Relaxed structures: I41/amd Sn(101) on C2/m Sc2Si2O7(110)

5 cells of Sn(101) on 4 of Sc2Si2O7(110), with [1-3-1] along [001]; the film is strained by +4.5% and −2.0% in the plane and −0.6% along its normal. The learned potential PET-MAD placed the film on the substrate, for up to three pairs of terminations. DFT then relaxed up to 6 Å on each side of the interface, with the rest of the substrate held and the rest of the film rigid, and the same atoms of each slab alone.

The interface (O112Sc32Si32Sn50), relaxed in r2SCAN+rVV10:
226
Lattice="9.362 0 0 -1.4331 10.609 0 0 0 48" pbc="T T F"
O 4.284 2.594 7.341
O 8.965 2.594 7.341
O 3.568 7.899 7.341
O 8.249 7.899 7.341
O 2.627 0.288 7.577
O 7.308 0.288 7.577
O 1.91 5.593 7.577
O 6.591 5.593 7.577
Sc 1.027 3.838 8.013
Sc 5.708 3.838 8.013
Sc 0.31 9.142 8.013
Sc 4.991 9.142 8.013
Si 3.384 1.568 8.223
Si 8.065 1.568 8.223
Si 2.668 6.873 8.223
Si 7.349 6.873 8.223
O 2.278 2.558 8.99
O 6.959 2.558 8.99
O 1.561 7.863 8.99
O 6.242 7.863 8.99
O 4.35 1.012 9.424
O 9.031 1.012 9.424
O 3.634 6.317 9.424
O 8.315 6.317 9.424
O 0.387 4.141 9.877
O 5.068 4.141 9.877
O -0.33 9.445 9.877
O 4.351 9.445 9.877
Si 0.214 0.021 10.568
Si 4.895 0.021 10.568
Si -0.503 5.325 10.568
Si 4.178 5.325 10.568
Sc 1.796 2.886 11.008
Sc 6.477 2.886 11.008
Sc 1.079 8.191 11.008
Sc 5.761 8.191 11.008
O 2.916 4.656 11.35
O 7.597 4.656 11.35
O 2.199 9.961 11.35
O 6.88 9.961 11.35
O 1.131 0.978 11.519
O 5.812 0.978 11.519
O 0.415 6.282 11.519
O 5.096 6.282 11.519
O 3.193 2.13 12.5
O 7.874 2.13 12.5
O 0.66 3.803 12.501
O 5.341 3.803 12.501
O 2.477 7.435 12.5
O 7.158 7.435 12.5
O -0.057 9.108 12.501
O 4.624 9.108 12.501
Sc 2.531 0.199 12.931
Sc 7.212 0.199 12.931
Sc 1.815 5.504 12.931
Sc 6.496 5.504 12.931
Si 4.122 3.158 13.364
Si 8.803 3.158 13.364
Si 3.406 8.462 13.364
Si 8.087 8.462 13.364
O 3.193 4.277 14.105
O 7.874 4.277 14.105
O 2.477 9.582 14.105
O 7.158 9.582 14.105
O 0.191 2.305 14.505
O 4.872 2.305 14.505
O -0.526 7.609 14.505
O 4.155 7.609 14.505
O 1.869 0.332 14.905
O 6.551 0.332 14.905
O 1.153 5.636 14.905
O 5.834 5.636 14.905
Si 0.941 1.451 15.646
Si 5.622 1.451 15.646
Si 0.224 6.756 15.646
Si 4.905 6.756 15.646
Sc 2.531 4.41 16.079
Sc 7.212 4.41 16.079
Sc 1.815 9.714 16.079
Sc 6.496 9.714 16.079
O 4.403 0.806 16.51
O 9.084 0.806 16.51
O 1.869 2.479 16.511
O 6.551 2.479 16.511
O 3.687 6.11 16.51
O 8.368 6.11 16.51
O 1.153 7.783 16.511
O 5.834 7.783 16.511
O 3.91 3.63 17.588
O 8.591 3.63 17.588
O 1.376 5.303 17.589
O 6.057 5.303 17.589
O 3.193 8.935 17.588
O 7.874 8.935 17.588
O 0.66 10.608 17.589
O 5.341 10.608 17.589
Sc 3.248 1.7 18.019
Sc 7.929 1.7 18.019
Sc 2.531 7.004 18.019
Sc 7.212 7.004 18.019
Si 0.158 4.657 18.452
Si 4.839 4.657 18.452
Si -0.559 9.962 18.452
Si 4.122 9.962 18.452
O -0.055 0.473 19.193
O 4.626 0.473 19.193
O -0.771 5.777 19.193
O 3.91 5.777 19.193
O 0.907 3.804 19.593
O 5.588 3.804 19.593
O 0.191 9.109 19.593
O 4.872 9.109 19.593
O 2.586 1.832 19.993
O 7.267 1.832 19.993
O 1.869 7.136 19.993
O 6.551 7.136 19.993
Si 1.657 2.951 20.734
Si 6.338 2.951 20.734
Si 0.941 8.256 20.734
Si 5.622 8.256 20.734
Sc 3.965 0.605 21.167
Sc 8.646 0.605 21.167
Sc 3.248 5.91 21.167
Sc 7.929 5.91 21.167
O 0.439 2.324 21.609
O 5.127 2.297 21.59
O 2.597 3.963 21.602
O 7.271 3.955 21.617
O -0.264 7.598 21.593
O 4.397 7.617 21.591
O 1.877 9.263 21.608
O 6.554 9.274 21.602
O -0.758 10.462 22.515
O -0.043 5.117 22.586
O 4.644 5.146 22.571
O 3.93 10.431 22.601
O 2.865 1.461 22.746
O 6.826 6.79 22.707
O 7.554 1.439 22.777
O 2.141 6.742 22.778
Sc 4.006 3.22 23.083
Sc 8.672 3.207 23.113
Sc 3.273 8.514 23.112
Sc 7.98 8.54 23.057
Si 1.6 0.77 23.504
Si 0.874 6.067 23.546
Si 5.573 6.118 23.502
Si 6.278 0.784 23.55
O 5.395 1.97 24.237
O 4.701 7.286 24.23
O 0.736 1.925 24.282
O -0.041 7.215 24.257
O 0.706 10.23 24.5
O 6.202 5.091 24.575
O 1.403 5.035 24.677
O 5.359 10.414 24.73
O 7.481 8.876 25.027
O 3.508 3.52 25.078
O 2.793 8.831 25.138
O 8.195 3.518 25.169
Si 7.048 4.526 25.842
Si 2.461 4.553 25.816
Si 1.612 9.799 25.791
Si 6.405 9.843 25.839
Sc 4.735 2.215 26.127
Sc -0.729 7.579 26.1
Sc 0.08 2.262 26.17
Sc 4.076 7.613 26.161
O 3.658 0.537 26.417
O 3.226 5.811 26.442
O 8.628 0.488 26.492
O 7.762 5.792 26.58
O 6.068 3.606 26.719
O 0.672 8.835 26.695
O 1.595 3.579 26.826
O 5.612 8.789 26.772
Sn 5.929 1.295 28.912
Sn 3.083 7.962 29.034
Sn 1.952 3.462 29.134
Sn 7.275 5.466 29.274
Sn -0.81 9.726 29.322
Sn 8.425 2.767 29.48
Sn 4.308 5.28 29.724
Sn 3.06 0.782 29.764
Sn 0.388 7.062 29.816
Sn 5.617 9.372 29.891
Sn 5.3 2.879 31.407
Sn -0.084 0.929 31.699
Sn 2.686 9.148 31.721
Sn 1.235 4.987 31.832
Sn 6.604 7.156 31.806
Sn 7.743 4.327 32.411
Sn -0.219 8.678 32.413
Sn 2.54 2.264 32.473
Sn 3.779 6.409 32.523
Sn 6.484 0.166 32.574
Sn 3.422 0.082 34.468
Sn 8.753 2.204 34.468
Sn 4.721 4.325 34.468
Sn 0.69 6.447 34.468
Sn 6.02 8.569 34.468
Sn 5.894 1.615 35.334
Sn 1.863 3.737 35.334
Sn 7.193 5.859 35.334
Sn 3.162 7.98 35.334
Sn -0.869 10.102 35.334
Sn 2.744 1.546 37.27
Sn 8.075 3.668 37.27
Sn 4.043 5.79 37.27
Sn 0.012 7.912 37.27
Sn 5.342 10.033 37.27
Sn -0.112 0.952 38.112
Sn 5.219 3.073 38.112
Sn 1.188 5.195 38.112
Sn 6.518 7.317 38.112
Sn 2.487 9.439 38.112
Sn 6.179 0.793 39.98
Sn 2.148 2.914 39.98
Sn 7.479 5.036 39.98
Sn 3.447 7.158 39.98
Sn -0.584 9.28 39.98
Sn 3.288 0.289 40.722
Sn 8.619 2.411 40.722
Sn 4.587 4.532 40.722
Sn 0.556 6.654 40.722
Sn 5.887 8.776 40.722

The strained slab of I41/amd Sn(101) alone (Sn50), relaxed in r2SCAN+rVV10:
50
Lattice="9.362 0 0 -1.4331 10.609 0 0 0 25.6" pbc="T T F"
Sn 3.131 7.924 6.649
Sn 1.955 3.584 7.12
Sn 5.951 1.383 7.339
Sn 7.226 5.643 7.345
Sn -0.838 9.839 7.302
Sn 3.018 0.897 7.802
Sn 8.444 2.997 7.778
Sn 4.244 5.387 7.825
Sn 0.409 7.198 7.786
Sn 5.58 9.263 7.751
Sn 2.628 9.181 9.451
Sn 5.244 3.111 9.696
Sn 1.323 5.027 9.731
Sn -0.1 0.875 9.775
Sn 6.585 7.279 9.809
Sn 6.397 0.219 10.429
Sn -0.199 8.741 10.443
Sn 2.464 2.274 10.477
Sn 7.813 4.469 10.47
Sn 3.759 6.545 10.599
Sn 3.372 0.154 12.492
Sn 8.702 2.275 12.492
Sn 4.671 4.397 12.492
Sn 0.639 6.519 12.492
Sn 5.97 8.641 12.492
Sn 5.844 1.687 13.358
Sn 1.813 3.809 13.358
Sn 7.143 5.93 13.358
Sn 3.112 8.052 13.358
Sn -0.92 10.174 13.358
Sn 2.694 1.618 15.294
Sn 8.024 3.74 15.294
Sn 3.993 5.862 15.294
Sn -0.039 7.983 15.294
Sn 5.292 10.105 15.294
Sn 9.2 1.023 16.136
Sn 5.169 3.145 16.136
Sn 1.137 5.267 16.136
Sn 6.468 7.389 16.136
Sn 2.437 9.511 16.136
Sn 6.129 0.865 18.005
Sn 2.098 2.986 18.005
Sn 7.428 5.108 18.005
Sn 3.397 7.23 18.005
Sn -0.635 9.352 18.005
Sn 3.238 0.361 18.746
Sn 8.569 2.482 18.746
Sn 4.537 4.604 18.746
Sn 0.506 6.726 18.746
Sn 5.836 8.848 18.746
